Relaxed point defects in Hf3RuSi3 (Cmcm)

Each is one defect in a periodic cell, named by the atoms that it adds and removes. Nearby atoms may have rearranged, and its site needn't be the most stable one. Unless it was free, the lattice is the bulk crystal's, which may come from another functional.

One Hf vacancy (Hf29Ru10Si30), relaxed in r2SCAN:
69
Lattice="0 -9.6993 0 -9.4909 4.8497 0 0 0 -12.4981" pbc="T T T"
Ru -1.92 -4.865 -12.492
Ru -5.709 -4.843 -12.477
Ru -7.57 -0.015 -12.492
Ru -3.782 0.007 -12.477
Ru 0 -0.025 -12.495
Si 0 -4.188 -11.281
Si -7.629 -4.051 -11.296
Si -3.807 -4.066 -11.274
Si -5.684 0.784 -11.274
Si -1.862 0.799 -11.296
Hf -3.833 -6.833 -11.223
Hf -5.658 -1.983 -11.223
Hf -1.902 -1.994 -11.231
Hf -7.588 2.856 -11.231
Hf 0 -9.642 -9.393
Si -1.83 -7.479 -9.42
Hf -5.704 -4.794 -9.371
Hf -1.915 -4.789 -9.369
Si 0 -2.669 -9.399
Si -7.661 -2.63 -9.42
Si -3.795 -2.65 -9.363
Hf -7.576 0.061 -9.369
Hf -3.787 0.055 -9.371
Si -5.696 2.2 -9.363
Hf 0 -6.856 -7.517
Hf -3.781 -6.848 -7.517
Si -7.586 -4.055 -7.475
Si -3.799 -4.068 -7.453
Si 0 -4.094 -7.478
Hf -5.71 -1.998 -7.517
Hf -1.874 -1.991 -7.528
Si -5.691 0.782 -7.453
Si -1.905 0.795 -7.475
Hf -7.617 2.858 -7.528
Ru 0 -9.693 -6.264
Ru -5.691 -4.854 -6.25
Ru -1.901 -4.834 -6.244
Ru -7.59 0.016 -6.244
Ru -3.8 -0.005 -6.25
Hf -1.892 -7.694 -4.978
Si -7.595 -5.622 -5.045
Si -3.795 -5.63 -5.032
Si 0 -5.622 -5.043
Hf -3.797 -2.851 -4.977
Hf 0 -2.853 -4.985
Hf -7.599 -2.844 -4.978
Si -5.696 -0.781 -5.032
Si -1.896 -0.772 -5.045
Hf -5.694 1.999 -4.977
Si -3.797 -7.046 -3.115
Si 0 -7.019 -3.105
Hf -5.703 -4.898 -3.118
Hf -1.887 -4.891 -3.12
Si -5.693 -2.196 -3.115
Si -1.892 -2.196 -3.126
Hf -7.604 -0.041 -3.12
Hf -3.788 -0.048 -3.118
Hf 0 -0.041 -3.127
Si -7.598 2.653 -3.126
Hf -1.885 -7.698 -1.263
Hf -3.787 -2.865 -1.261
Hf 0 -2.876 -1.255
Hf -7.606 -2.848 -1.263
Hf -5.704 1.985 -1.261
Si -7.592 -5.642 -1.212
Si -3.82 -5.633 -1.207
Si -5.671 -0.784 -1.207
Si -1.899 -0.792 -1.212
Si 0 -5.649 -1.129

One Ru vacancy (Hf30Ru9Si30), relaxed in r2SCAN:
69
Lattice="0 -9.6993 0 -9.4909 4.8497 0 0 0 -12.4981" pbc="T T T"
Si -7.738 -4.092 -11.319
Si -3.83 -4.1 -11.313
Si 0 -4.052 -11.317
Si -5.661 0.75 -11.313
Si -1.753 0.758 -11.319
Hf -3.786 -6.875 -11.226
Hf 0 -6.836 -11.209
Hf -5.705 -2.025 -11.226
Hf -1.933 -2.026 -11.224
Hf -7.557 2.824 -11.224
Hf 0 -9.666 -9.36
Si -1.904 -7.521 -9.373
Hf -5.712 -4.811 -9.385
Hf -1.898 -4.812 -9.389
Si -7.586 -2.671 -9.373
Si -3.806 -2.672 -9.382
Si 0 -2.641 -9.39
Hf -7.593 0.038 -9.389
Hf -3.779 0.038 -9.385
Si -5.685 2.178 -9.382
Hf -3.805 -6.853 -7.51
Hf 0 -6.862 -7.523
Si -7.595 -4.08 -7.457
Si -3.799 -4.084 -7.463
Si 0 -4.079 -7.463
Hf -5.686 -2.003 -7.51
Hf -1.902 -2.012 -7.518
Si -5.692 0.766 -7.463
Si -1.896 0.77 -7.457
Hf -7.589 2.838 -7.518
Ru -5.699 -4.85 -6.249
Ru -1.901 -4.85 -6.249
Ru -7.59 0 -6.249
Ru -3.792 0 -6.249
Ru 0 0 -6.249
Hf -1.902 -7.687 -4.98
Si -7.595 -5.62 -5.041
Si -3.799 -5.616 -5.035
Si 0 -5.62 -5.035
Hf -7.589 -2.838 -4.98
Hf -3.805 -2.846 -4.988
Hf 0 -2.837 -4.975
Si -5.692 -0.766 -5.035
Si -1.896 -0.77 -5.041
Hf -5.686 2.003 -4.988
Si 0 -7.058 -3.108
Si -3.806 -7.027 -3.117
Hf -5.712 -4.888 -3.113
Hf -1.898 -4.888 -3.109
Si -5.685 -2.178 -3.117
Si -1.904 -2.178 -3.125
Hf -7.593 -0.038 -3.109
Hf -3.779 -0.038 -3.113
Hf 0 -0.033 -3.138
Si -7.586 2.671 -3.125
Hf -1.933 -7.673 -1.274
Hf 0 -2.863 -1.289
Hf -7.557 -2.824 -1.274
Hf -3.786 -2.824 -1.272
Hf -5.705 2.025 -1.272
Si -7.738 -5.607 -1.179
Si -3.83 -5.6 -1.185
Si 0 -5.647 -1.181
Si -5.661 -0.75 -1.185
Si -1.753 -0.758 -1.179
Ru -5.776 -4.85 0
Ru -1.913 -4.85 0
Ru -7.578 0 0
Ru -3.715 0 0

One Si vacancy (Hf30Ru10Si29), relaxed in r2SCAN:
69
Lattice="0 -9.6993 0 -9.4909 4.8497 0 0 0 -12.4981" pbc="T T T"
Ru 0 -0.092 -12.459
Ru -1.698 -4.778 -12.403
Ru -7.792 0.072 -12.403
Hf 0 -6.811 -11.262
Si -7.588 -4.088 -11.304
Si -3.747 -4.107 -11.319
Si -5.744 0.743 -11.319
Si -1.903 0.762 -11.304
Hf -3.798 -6.884 -11.222
Hf -5.693 -2.034 -11.222
Hf -1.91 -2.027 -11.223
Hf -7.581 2.822 -11.223
Hf 0 -9.677 -9.373
Si -1.887 -7.525 -9.381
Hf -5.689 -4.819 -9.379
Hf -1.887 -4.819 -9.389
Si -7.604 -2.675 -9.381
Si -3.804 -2.677 -9.379
Si 0 -2.71 -9.418
Hf -7.604 0.031 -9.389
Hf -3.802 0.031 -9.379
Si -5.687 2.173 -9.379
Hf -3.782 -6.855 -7.524
Hf 0 -6.857 -7.527
Si -7.591 -4.087 -7.46
Si -3.802 -4.074 -7.462
Si 0 -4.07 -7.48
Hf -5.709 -2.006 -7.524
Hf -1.884 -2.003 -7.531
Si -5.689 0.775 -7.462
Si -1.9 0.763 -7.46
Hf -7.607 2.846 -7.531
Ru -1.894 -4.848 -6.288
Ru -7.596 0.002 -6.288
Ru -5.687 -4.853 -6.248
Ru -3.804 -0.004 -6.248
Ru 0 -0.003 -6.247
Si 0 -5.619 -5.061
Hf -1.912 -7.694 -4.984
Si -7.586 -5.62 -5.039
Si -3.783 -5.613 -5.04
Hf -7.579 -2.844 -4.984
Hf -3.804 -2.838 -4.984
Hf 0 -2.835 -4.972
Si -5.708 -0.763 -5.04
Si -1.905 -0.77 -5.039
Hf -5.687 2.012 -4.984
Si 0 -7.059 -3.157
Si -3.775 -7.008 -3.106
Hf -5.671 -4.872 -3.102
Hf -1.885 -4.884 -3.148
Si -5.716 -2.159 -3.106
Si -1.909 -2.187 -3.118
Hf -7.606 -0.034 -3.148
Hf -3.82 -0.022 -3.102
Hf 0 -0.05 -3.121
Si -7.582 2.662 -3.118
Hf -1.885 -7.715 -1.277
Si 0 -5.661 -1.268
Hf -7.606 -2.866 -1.277
Hf 0 -2.885 -1.261
Hf -3.835 -2.805 -1.263
Hf -5.656 2.045 -1.263
Si -7.578 -5.625 -1.202
Si -1.913 -0.775 -1.202
Si -3.665 -5.564 -1.134
Si -5.826 -0.714 -1.134
Ru -5.661 -4.87 0
Ru -3.83 -0.02 0
